Relaxed structures from a DFT study of these cases:
- an O vacancy with added 2 H near the interface of orthorhombic Hf0.5Zr0.5O2(100) on amorphous SiO2
- an O vacancy near the interface of orthorhombic Hf0.5Zr0.5O2(100) on amorphous SiO2

They can include metastable forms and reference structures, such as a clean host or a free molecule. Learned potentials proposed many of the starting structures, and made any amorphous part.

A periodic cell (H2Hf25O173Si37Zr25, charge +2), relaxed in r2SCAN:
262
Lattice="11.3069 0 0 0.0483 11.343 0 0 0 25.8547" pbc="T T T"
O 11.178 10.282 0.023
O 6.724 1.071 0.165
O 2.866 6.008 0.155
O 4.938 7.653 0.213
O 9.298 1.889 0.304
O 0.329 6.776 0.312
O 7.255 8.839 0.253
O 4.859 4.101 0.411
O 2.438 10.914 0.364
Zr 2.425 1.839 0.936
Zr 9.11 4.121 0.934
Hf 1.084 4.967 0.914
Hf 3.542 9.277 1.01
Zr 11.285 8.61 1.165
Zr 4.639 5.84 1.271
Zr 6.823 10.692 1.262
Hf 10.466 0.609 1.425
Hf 5.911 2.773 1.359
Hf 8.226 7.397 1.384
O 8.792 10.733 1.746
O 4.25 1.589 1.788
O 10.915 3.691 1.827
O 6.59 6.19 1.851
O 1.852 8.448 1.875
O 7.69 3.323 2.436
O 2.031 3.409 2.448
O 5.323 10.094 2.416
O 0.932 1.09 2.462
O 9.908 7.93 2.548
O 8.895 5.609 2.58
O 4.161 7.925 2.645
O 3.221 5.589 2.662
O 11.039 10.232 2.684
O 6.49 1.024 2.752
O 0.705 6.128 2.937
O 5.291 4.015 3.02
O 7.481 8.664 2.976
O 9.787 1.613 3.118
O 3.009 10.734 3.052
Zr 4.596 0.51 3.611
Zr 0.263 2.853 3.6
Zr 7.054 5.114 3.633
Zr 2.419 7.331 3.591
Zr 9.261 9.702 3.699
Hf 5.64 8.596 3.948
Hf 7.951 1.817 4.01
Hf 3.427 4.077 4.005
Hf 10.305 6.305 3.991
Hf 1.254 10.886 3.974
O 3.498 1.983 4.487
O 10.333 4.244 4.521
O 5.812 6.534 4.468
O 1.242 8.794 4.507
O 8.087 11.101 4.543
O 0.511 1.284 5.042
O 7.297 3.558 5.07
O 2.751 5.814 5.118
O 9.57 8.095 5.053
O 5.062 10.342 5.057
O 1.675 3.555 5.24
O 8.462 5.837 5.215
O 3.933 8.089 5.265
O 10.701 10.387 5.275
O 6.172 1.299 5.351
O 4.682 4.251 5.726
O 0.175 6.524 5.722
O 6.954 8.816 5.692
O 2.463 11.077 5.745
O 9.169 2.021 5.772
Zr 0.072 8.632 6.248
Zr 2.31 1.799 6.279
Zr 9.108 4.091 6.274
Zr 4.579 6.344 6.257
Zr 6.851 10.893 6.278
Hf 10.375 0.637 6.592
Hf 1.362 5.136 6.628
Hf 8.129 7.429 6.567
Hf 3.655 9.677 6.61
Hf 5.863 2.885 6.657
O 6.438 6.237 7.107
O 10.947 3.977 7.181
O 1.918 8.576 7.155
O 8.677 10.855 7.194
O 4.132 1.754 7.252
O 0.819 1.133 7.615
O 7.628 3.44 7.732
O 3.139 5.654 7.684
O 9.881 7.973 7.654
O 5.41 10.242 7.72
O 8.8 5.696 7.847
O 11.043 10.215 7.834
O 4.274 7.983 7.873
O 6.527 1.159 8.002
O 1.989 3.39 7.953
O 0.745 6.284 8.337
O 7.513 8.572 8.346
O 5.249 3.982 8.426
O 3.071 10.831 8.398
O 9.771 1.76 8.456
Zr 0.157 2.915 8.937
Zr 6.956 5.241 8.89
Zr 2.484 7.422 8.852
Zr 9.211 9.758 8.863
Zr 4.743 0.639 8.976
Hf 1.22 10.848 9.12
Hf 10.215 6.452 9.178
Hf 7.929 1.949 9.341
Hf 3.429 4.05 9.307
Hf 5.703 8.713 9.278
O 5.704 6.645 9.676
O 1.246 8.808 9.718
O 10.357 4.418 9.875
O 8.293 11.29 10.024
O 0.663 1.233 10.123
O 3.565 1.974 10.08
O 2.729 5.801 10.23
O 9.632 8.192 10.26
O 7.298 3.723 10.414
O 8.422 6.01 10.404
O 5.027 10.437 10.395
O 10.713 10.424 10.363
O 3.835 8.176 10.542
O 6.202 1.45 10.637
O 1.596 3.537 10.638
O 7.015 8.991 10.943
O 4.676 4.318 11.036
O 0.106 6.66 11.024
O 9.158 2.241 11.155
O 2.289 10.878 11.163
Zr 4.473 6.375 11.419
Zr 0.09 8.757 11.42
Zr 2.122 1.618 11.489
Zr 9.025 4.311 11.515
Hf 9.951 0.448 11.679
Zr 6.771 10.98 11.693
Hf 1.203 5.259 11.831
Hf 8.227 7.579 11.838
Hf 5.908 3.072 12.074
O 6.391 6.399 12.147
Hf 3.549 9.546 12.108
H 1.919 8.374 12.189
O 10.847 4.016 12.54
O 0.232 1.496 12.622
O 8.452 11.174 12.667
O 2.968 5.877 12.78
O 9.878 8.211 12.866
O 10.976 10.338 12.927
O 8.761 5.835 13.008
O 5.999 1.292 13.122
O 4.615 7.793 13.11
O 7.413 3.84 13.238
O 5.179 10.398 13.16
O 3.292 0.817 13.296
O 1.857 3.253 13.293
Si 0.231 2.88 13.444
O 4.439 3.329 13.49
O 7.276 8.329 13.52
Si 6.095 7.275 13.557
H 2.727 0.08 13.729
O 0.792 5.905 13.75
Si 4.848 0.489 13.911
Si 10.333 9.287 14.018
O 2.64 9.874 13.971
Si 7.787 5.183 14.167
Si 2.278 6.14 14.295
Si 3.135 3.489 14.397
O 6.45 6.058 14.606
O 0.343 8.676 14.713
O 10.985 2.687 14.894
O 2.904 4.903 15.13
O 2.601 7.489 15.092
Si 1.897 8.951 15.079
O 9.237 9.613 15.146
O 4.812 0.693 15.512
O 2.869 2.354 15.518
O 8.662 5 15.499
O 0.362 0.299 15.954
Si 11.03 1.755 16.223
Si 4.113 1.879 16.442
O 9.548 7.35 16.42
O 9.487 1.539 16.637
O 5.048 3.211 16.555
Si 9.261 8.936 16.648
O 1.857 9.602 16.566
Si 9.415 5.769 16.734
O 10.803 4.987 17.027
Si 0.614 10.495 17.116
O 0.533 2.612 17.324
O 7.492 3.1 17.309
O 10.547 9.643 17.361
O 7.854 9.152 17.458
Si 6.047 3.628 17.774
O 3.673 1.431 17.926
Si 8.671 2.178 17.881
Si 11.08 3.806 18.125
O 8.655 5.596 18.129
O 6.117 5.202 18.164
O 0.976 11.281 18.477
O 8.009 0.978 18.718
O 9.724 3.103 18.707
Si 7.122 8.927 18.93
Si 7.363 5.83 19.038
O 5.567 2.787 19.063
O 5.503 9.066 19.185
O 0.679 4.333 19.321
O 7.363 7.398 19.348
Si 4.276 1.872 19.391
O 1.28 6.907 19.676
O 7.836 9.974 19.932
Si 0.354 10.952 19.943
O 10.112 11.309 19.945
Si 8.477 0.086 19.981
O 0.543 9.373 20.097
O 4.757 0.551 20.154
O 3.305 2.666 20.427
O 7.49 5.049 20.437
Si 1.167 5.441 20.361
O 3.094 8.734 20.381
Si 1.56 8.237 20.568
Si 4.701 8.788 20.596
O 2.632 5.109 20.926
O 1.007 0.445 21.117
O 5.089 4.38 21.215
O 8.077 0.877 21.307
O 5.194 7.429 21.338
Si 3.577 3.929 21.445
O 0.176 5.523 21.646
Si 4.716 0.151 21.729
Si 6.596 4.609 21.708
O 5.07 9.921 21.699
O 1.111 7.926 22.1
O 7.222 3.241 22.273
O 3.284 0.423 22.372
Si 7.275 1.646 22.441
Si 1.709 0.655 22.543
O 5.794 1.016 22.565
O 6.513 5.766 22.845
Si 0.457 6.613 22.816
Si 5.471 7.01 22.881
O 3.387 3.695 23.045
O 1.412 2.134 23.139
O 4.091 6.67 23.645
O 10.404 6.777 23.671
O 6.174 8.215 23.736
O 1.234 10.928 23.659
O 8.119 1.396 23.806
O 1.604 6.178 23.86
Si 2.516 2.853 24.121
Si 2.82 6.926 24.642
O 3.315 1.735 24.964
O 2.646 8.459 25.147
Si 5.882 8.676 25.235
Si 1.133 11.107 25.243
Si 7.925 1.906 25.293
Si 10.184 6.446 25.253
O 1.87 3.58 25.481
O 10.677 4.792 25.509
O 5.206 10.101 25.626
O 7.428 3.408 25.651
O 0.59 1.23 25.783
O 8.636 5.901 25.811
O 9.676 7.992 25.847

A periodic cell (H2Hf25O173Si37Zr25, charge +2), relaxed in r2SCAN:
262
Lattice="11.3069 0 0 0.0483 11.343 0 0 0 25.8547" pbc="T T T"
O 9.671 7.999 0.001
O 11.18 10.283 0.025
O 6.722 1.072 0.157
O 2.862 6.009 0.17
O 4.932 7.653 0.227
O 9.295 1.891 0.304
O 0.319 6.776 0.326
O 7.249 8.839 0.259
O 4.854 4.104 0.414
O 2.438 10.918 0.374
Zr 2.424 1.844 0.935
Zr 9.104 4.126 0.935
Hf 1.077 4.962 0.901
Hf 3.541 9.283 1.026
Zr 11.282 8.615 1.173
Zr 4.636 5.838 1.282
Zr 6.82 10.697 1.261
Hf 10.465 0.611 1.426
Hf 5.911 2.775 1.358
Hf 8.223 7.403 1.395
O 8.791 10.733 1.745
O 4.247 1.593 1.788
O 10.909 3.7 1.828
O 6.585 6.194 1.859
O 1.847 8.453 1.888
O 7.687 3.33 2.436
O 2.028 3.423 2.44
O 5.324 10.102 2.423
O 0.93 1.099 2.467
O 8.89 5.616 2.589
O 9.906 7.936 2.557
O 6.489 1.034 2.742
O 3.227 5.601 2.682
O 4.154 7.939 2.667
O 11.039 10.238 2.689
O 5.287 4.019 3.023
O 0.704 6.135 2.953
O 7.476 8.664 2.987
O 9.786 1.619 3.118
O 3.006 10.74 3.061
Zr 4.597 0.521 3.612
Zr 0.261 2.861 3.6
Zr 7.048 5.122 3.639
Zr 2.409 7.336 3.604
Zr 9.256 9.709 3.705
Hf 7.949 1.824 4.006
Hf 3.421 4.086 4.012
Hf 10.302 6.31 4
Hf 5.636 8.602 3.963
Hf 1.252 10.893 3.982
O 3.484 1.99 4.482
O 10.326 4.246 4.525
O 5.811 6.541 4.485
O 1.245 8.803 4.528
O 8.07 11.108 4.531
O 0.506 1.294 5.052
O 7.294 3.564 5.073
O 2.743 5.824 5.136
O 9.562 8.101 5.059
O 5.051 10.352 5.066
O 1.669 3.566 5.243
O 8.456 5.84 5.228
O 6.155 1.315 5.33
O 3.935 8.096 5.301
O 10.696 10.394 5.274
O 4.673 4.264 5.732
O 0.166 6.528 5.737
O 6.947 8.827 5.702
O 9.161 2.022 5.774
O 2.455 11.084 5.758
Zr 2.312 1.811 6.284
Zr 9.108 4.091 6.282
Zr 4.566 6.35 6.275
Zr 0.063 8.639 6.259
Zr 6.83 10.912 6.269
Hf 10.381 0.646 6.593
Hf 1.359 5.143 6.646
Hf 8.112 7.429 6.57
Hf 3.644 9.69 6.637
Hf 5.862 2.896 6.653
O 6.417 6.253 7.135
O 4.135 1.758 7.233
O 10.943 3.984 7.193
O 1.902 8.591 7.196
O 8.674 10.854 7.157
O 0.827 1.141 7.636
O 7.619 3.455 7.737
O 3.133 5.676 7.711
O 9.859 7.972 7.658
O 5.407 10.257 7.73
O 11.042 10.215 7.831
O 8.774 5.695 7.855
O 4.255 8.013 7.935
O 6.527 1.181 7.965
O 1.992 3.406 7.955
O 9.77 1.749 8.448
O 5.242 3.987 8.438
O 0.738 6.296 8.353
O 7.484 8.575 8.361
O 3.069 10.842 8.412
Zr 9.17 9.78 8.822
Zr 6.926 5.254 8.915
Zr 2.479 7.433 8.888
Zr 4.753 0.665 8.97
Zr 0.178 2.895 8.951
Hf 1.221 10.857 9.136
Hf 10.194 6.421 9.168
Hf 7.925 1.958 9.319
Hf 3.426 4.063 9.343
Hf 5.7 8.736 9.317
O 5.674 6.676 9.724
O 1.235 8.794 9.789
O 10.349 4.394 9.864
O 8.184 11.271 9.925
O 3.537 1.981 10.027
O 0.621 1.218 10.169
O 2.719 5.829 10.269
O 9.575 8.187 10.252
O 10.639 10.441 10.316
O 7.309 3.726 10.418
O 8.412 5.998 10.415
O 5.056 10.483 10.414
O 6.184 1.487 10.61
O 1.608 3.529 10.639
O 3.774 8.246 10.697
O 0.056 6.614 11.027
O 6.989 8.976 10.997
O 9.158 2.208 11.143
O 4.663 4.332 11.064
O 2.242 10.85 11.118
Zr 11.228 8.749 11.333
Zr 2.203 1.551 11.533
Zr 9.037 4.295 11.518
Zr 4.464 6.423 11.488
Hf 10.08 0.492 11.68
Zr 6.863 11.025 11.664
Hf 1.203 5.219 11.816
Hf 8.187 7.55 11.875
Hf 5.936 3.073 12.072
O 6.393 6.35 12.193
Hf 3.707 9.791 12.173
O 10.874 3.96 12.524
H 1.63 8.098 12.536
O 8.573 11.119 12.593
O 0.301 1.457 12.694
O 2.936 5.887 12.811
H 1.113 7.631 12.846
O 3.591 0.739 12.899
O 9.867 8.178 12.883
O 11.034 10.266 12.885
O 8.795 5.803 13.011
O 6.192 1.302 13.118
O 7.472 3.807 13.23
O 4.652 7.75 13.213
O 5.385 10.377 13.209
O 1.912 3.236 13.275
Si 0.286 2.87 13.466
O 4.506 3.305 13.527
Si 6.117 7.206 13.633
O 7.319 8.237 13.595
Si 4.949 0.529 13.819
O 0.78 5.833 13.782
O 2.607 9.605 13.808
Si 10.349 9.27 14.012
Si 7.84 5.134 14.178
Si 2.265 6.063 14.348
Si 3.177 3.44 14.394
O 6.492 5.97 14.65
O 0.325 8.647 14.759
O 11.043 2.722 14.92
Si 1.899 8.88 15.072
O 9.257 9.626 15.136
O 2.925 4.834 15.153
O 2.543 7.395 15.187
O 4.844 0.702 15.424
O 2.873 2.274 15.468
O 8.741 4.963 15.493
O 0.367 0.31 15.955
Si 11.048 1.766 16.235
Si 4.13 1.832 16.397
O 9.556 7.346 16.411
O 5.028 3.192 16.531
O 1.912 9.637 16.504
O 9.496 1.559 16.619
Si 9.288 8.937 16.637
Si 9.444 5.765 16.735
O 10.836 5.003 17.064
Si 0.652 10.493 17.091
O 7.479 3.091 17.279
O 10.594 9.625 17.34
O 0.538 2.605 17.36
O 7.886 9.161 17.457
Si 6.033 3.618 17.743
O 3.701 1.379 17.886
Si 8.665 2.183 17.861
Si 11.079 3.803 18.149
O 6.108 5.191 18.14
O 8.647 5.588 18.107
O 1.026 11.245 18.47
O 8.011 0.979 18.703
O 9.705 3.112 18.7
Si 7.138 8.93 18.921
O 5.562 2.774 19.034
Si 7.354 5.824 19.014
O 5.517 9.07 19.185
O 7.361 7.393 19.322
Si 4.277 1.85 19.356
O 0.663 4.311 19.363
O 1.281 6.893 19.687
O 7.853 9.975 19.926
Si 0.37 10.936 19.926
O 10.131 11.316 19.894
Si 8.496 0.089 19.962
O 4.758 0.539 20.138
O 0.536 9.356 20.102
O 3.301 2.653 20.387
O 7.48 5.052 20.418
Si 1.166 5.431 20.381
O 3.097 8.73 20.368
Si 1.566 8.228 20.57
Si 4.706 8.787 20.59
O 2.636 5.095 20.928
O 1.012 0.422 21.113
O 5.091 4.351 21.197
O 8.113 0.878 21.297
O 5.19 7.428 21.339
Si 3.579 3.902 21.423
Si 4.722 0.151 21.716
Si 6.594 4.602 21.691
O 0.182 5.523 21.669
O 5.067 9.919 21.696
O 1.13 7.923 22.108
O 7.238 3.24 22.253
O 3.294 0.435 22.364
Si 7.294 1.645 22.424
Si 1.715 0.645 22.537
O 5.812 1.013 22.537
O 6.5 5.754 22.833
Si 0.462 6.62 22.83
Si 5.465 7.004 22.881
O 3.392 3.666 23.024
O 1.405 2.122 23.133
O 4.087 6.668 23.654
O 10.407 6.795 23.68
O 6.169 8.203 23.745
O 1.249 10.922 23.663
O 8.122 1.401 23.8
O 1.601 6.181 23.881
Si 2.513 2.844 24.109
Si 2.821 6.929 24.656
O 3.31 1.732 24.962
O 2.644 8.461 25.162
Si 5.875 8.672 25.242
Si 1.138 11.107 25.246
Si 7.925 1.908 25.287
Si 10.178 6.454 25.259
O 1.866 3.582 25.465
O 10.669 4.795 25.503
O 7.426 3.41 25.649
O 5.201 10.099 25.632
O 0.59 1.231 25.784
O 8.632 5.908 25.818

A periodic cell (H2Hf25O173Si37Zr25, charge +3, net moment 1 μB), relaxed in r2SCAN:
262
Lattice="11.3069 0 0 0.0483 11.343 0 0 0 25.8547" pbc="T T T"
O 11.173 10.274 0.036
O 2.812 6.001 0.05
O 6.732 1.087 0.166
O 4.701 7.795 0.232
O 9.299 1.899 0.3
O 0.32 6.763 0.283
O 7.152 8.816 0.279
O 2.439 10.863 0.34
O 4.848 4.164 0.429
Zr 9.094 4.129 0.94
Hf 1.048 4.952 0.929
Zr 2.433 1.851 0.954
Zr 4.603 5.934 1.229
Zr 11.312 8.592 1.165
Hf 3.643 9.531 1.347
Zr 6.857 10.729 1.27
Hf 10.478 0.615 1.425
Hf 5.9 2.811 1.354
Hf 8.216 7.416 1.382
O 1.946 8.439 1.75
O 8.808 10.732 1.727
O 4.263 1.585 1.804
O 10.903 3.699 1.842
O 6.543 6.238 1.834
O 7.689 3.34 2.434
O 0.956 1.09 2.473
O 2.024 3.425 2.454
O 9.919 7.941 2.542
O 5.371 10.133 2.486
O 3.213 5.609 2.606
O 8.867 5.636 2.581
O 6.513 1.051 2.75
O 4.182 7.962 2.748
O 11.06 10.236 2.681
O 0.702 6.167 2.909
O 5.299 4 3.044
O 7.503 8.672 2.998
O 3.045 10.727 3.033
O 9.801 1.615 3.117
Zr 0.268 2.864 3.62
Zr 7.047 5.128 3.637
Zr 2.414 7.33 3.609
Zr 4.676 0.577 3.681
Zr 9.28 9.71 3.707
Hf 7.976 1.841 4.017
Hf 3.436 4.097 3.991
Hf 10.298 6.323 3.994
Hf 5.689 8.598 4.023
Hf 1.252 10.911 3.994
O 3.498 2.003 4.476
O 10.346 4.262 4.517
O 5.842 6.546 4.493
O 1.262 8.812 4.467
O 8.096 11.116 4.54
O 0.517 1.3 5.05
O 7.31 3.58 5.071
O 2.771 5.829 5.087
O 9.584 8.111 5.053
O 5.075 10.365 5.085
O 1.688 3.569 5.24
O 8.483 5.849 5.224
O 6.167 1.321 5.327
O 3.965 8.098 5.318
O 10.736 10.402 5.271
O 4.681 4.261 5.724
O 0.206 6.545 5.697
O 6.978 8.838 5.725
O 2.485 11.092 5.728
O 9.177 2.033 5.772
Zr 2.322 1.819 6.295
Zr 9.121 4.107 6.293
Zr 4.592 6.349 6.288
Zr 0.085 8.643 6.258
Zr 6.87 10.922 6.3
Hf 10.382 0.651 6.612
Hf 1.367 5.145 6.631
Hf 8.148 7.432 6.59
Hf 3.67 9.695 6.636
Hf 5.872 2.912 6.665
O 6.454 6.245 7.117
O 1.927 8.594 7.144
O 4.153 1.755 7.236
O 10.962 3.993 7.182
O 8.694 10.858 7.191
O 0.837 1.143 7.614
O 7.64 3.459 7.733
O 3.139 5.67 7.673
O 9.907 7.977 7.65
O 5.44 10.252 7.747
O 11.045 10.229 7.839
O 8.815 5.708 7.862
O 4.281 7.999 7.897
O 6.547 1.178 7.979
O 2.004 3.402 7.952
O 0.756 6.293 8.329
O 9.786 1.778 8.446
O 5.257 3.993 8.423
O 7.533 8.56 8.361
O 3.086 10.845 8.401
Zr 6.97 5.25 8.911
Zr 2.493 7.43 8.859
Zr 9.22 9.759 8.881
Zr 4.765 0.659 8.98
Zr 0.186 2.919 8.961
Hf 1.228 10.863 9.124
Hf 10.237 6.459 9.197
Hf 7.947 1.957 9.345
Hf 3.441 4.052 9.332
Hf 5.719 8.719 9.296
O 5.711 6.655 9.68
O 1.246 8.801 9.701
O 10.39 4.43 9.895
O 3.564 1.98 10.036
O 8.294 11.298 9.997
O 0.655 1.237 10.127
O 2.747 5.822 10.233
O 9.657 8.193 10.264
O 7.32 3.725 10.415
O 8.44 6.013 10.416
O 10.719 10.418 10.374
O 5.003 10.457 10.436
O 6.21 1.452 10.621
O 1.63 3.541 10.649
O 3.857 8.213 10.554
O 7.032 9.012 10.937
O 4.691 4.329 11.045
O 0.147 6.677 11.037
O 2.22 10.836 11.128
O 9.18 2.239 11.157
Zr 4.482 6.401 11.434
Zr 0.14 8.773 11.431
Zr 2.184 1.589 11.524
Zr 9.038 4.316 11.532
Hf 10.023 0.468 11.682
Zr 6.825 11 11.709
Hf 1.221 5.254 11.836
Hf 8.247 7.596 11.843
Hf 3.624 9.659 12.046
Hf 5.921 3.066 12.09
O 6.399 6.445 12.145
H 1.986 8.476 12.247
O 0.287 1.495 12.625
O 10.865 4.013 12.556
O 8.528 11.145 12.646
O 2.986 5.88 12.789
O 9.906 8.235 12.858
O 3.45 0.815 12.995
O 8.774 5.856 13.014
O 11.049 10.342 12.964
O 6.103 1.29 13.13
O 4.616 7.835 13.117
O 7.423 3.868 13.223
O 5.248 10.384 13.158
O 1.887 3.27 13.295
Si 0.268 2.878 13.449
O 4.49 3.354 13.52
O 7.302 8.355 13.519
Si 6.101 7.322 13.557
Si 4.846 0.518 13.814
O 0.811 5.908 13.761
Si 10.342 9.299 14.024
Si 7.779 5.21 14.161
O 2.628 9.903 14.173
Si 2.299 6.121 14.3
H 2.34 10.826 14.265
Si 3.166 3.487 14.4
O 6.448 6.093 14.597
O 0.322 8.644 14.758
O 11 2.626 14.882
O 2.926 4.895 15.144
O 2.626 7.474 15.109
O 9.244 9.632 15.145
Si 1.837 8.861 15.229
O 4.771 0.673 15.428
O 2.867 2.329 15.486
O 8.636 5.001 15.499
O 0.403 0.241 15.997
Si 11.055 1.709 16.219
Si 4.121 1.843 16.4
O 9.514 7.353 16.408
O 5.066 3.168 16.514
O 9.516 1.485 16.637
Si 9.213 8.937 16.639
Si 9.404 5.768 16.723
O 1.788 9.499 16.704
O 10.797 4.977 16.974
Si 0.558 10.457 17.197
O 0.556 2.593 17.295
O 7.511 3.066 17.284
O 7.793 9.16 17.42
O 10.476 9.636 17.406
Si 6.063 3.601 17.729
O 3.692 1.407 17.896
Si 8.692 2.153 17.865
Si 11.092 3.797 18.069
O 6.133 5.181 18.096
O 8.676 5.595 18.136
O 0.92 11.237 18.553
O 8.028 0.964 18.713
O 9.747 3.094 18.673
Si 7.074 8.931 18.895
O 5.568 2.795 19.038
Si 7.349 5.825 18.998
O 0.724 4.345 19.229
O 5.458 9.093 19.169
O 7.3 7.394 19.288
Si 4.278 1.88 19.362
O 1.307 6.925 19.669
O 7.797 9.959 19.909
Si 8.435 0.07 19.992
Si 0.307 10.928 20.028
O 10.066 11.269 20.036
O 4.756 0.575 20.158
Si 1.132 5.441 20.306
O 0.515 9.358 20.253
O 3.304 2.684 20.393
O 7.457 5.061 20.408
O 3.079 8.765 20.425
Si 1.569 8.216 20.622
Si 4.691 8.828 20.596
O 2.541 5.082 20.989
O 0.965 0.479 21.152
O 5.046 4.442 21.205
O 7.99 0.872 21.297
O 5.197 7.469 21.327
Si 3.552 3.927 21.439
O 0.026 5.527 21.5
Si 4.701 0.182 21.732
Si 6.567 4.636 21.683
O 5.072 9.954 21.702
O 1.18 7.791 22.155
O 7.177 3.265 22.254
O 3.262 0.434 22.367
Si 7.233 1.672 22.438
Si 1.692 0.664 22.562
O 5.751 1.051 22.598
O 6.519 5.802 22.824
Si 0.386 6.483 22.753
Si 5.449 7.017 22.856
O 3.412 3.647 23.043
O 1.396 2.132 23.183
O 4.044 6.565 23.537
O 1.522 5.822 23.712
O 10.387 6.736 23.66
O 1.235 10.914 23.67
O 8.104 1.435 23.791
O 6.021 8.229 23.792
Si 2.525 2.842 24.135
Si 2.708 6.654 24.426
O 2.283 8.226 24.802
O 3.326 1.732 24.99
Si 7.927 1.925 25.285
Si 10.165 6.444 25.25
Si 5.75 8.732 25.284
Si 1.127 11.097 25.252
O 1.882 3.57 25.509
O 10.655 4.782 25.519
O 7.418 3.424 25.655
O 5.162 10.188 25.721
O 0.604 1.222 25.8
O 8.622 5.911 25.816
O 9.672 8.001 25.844
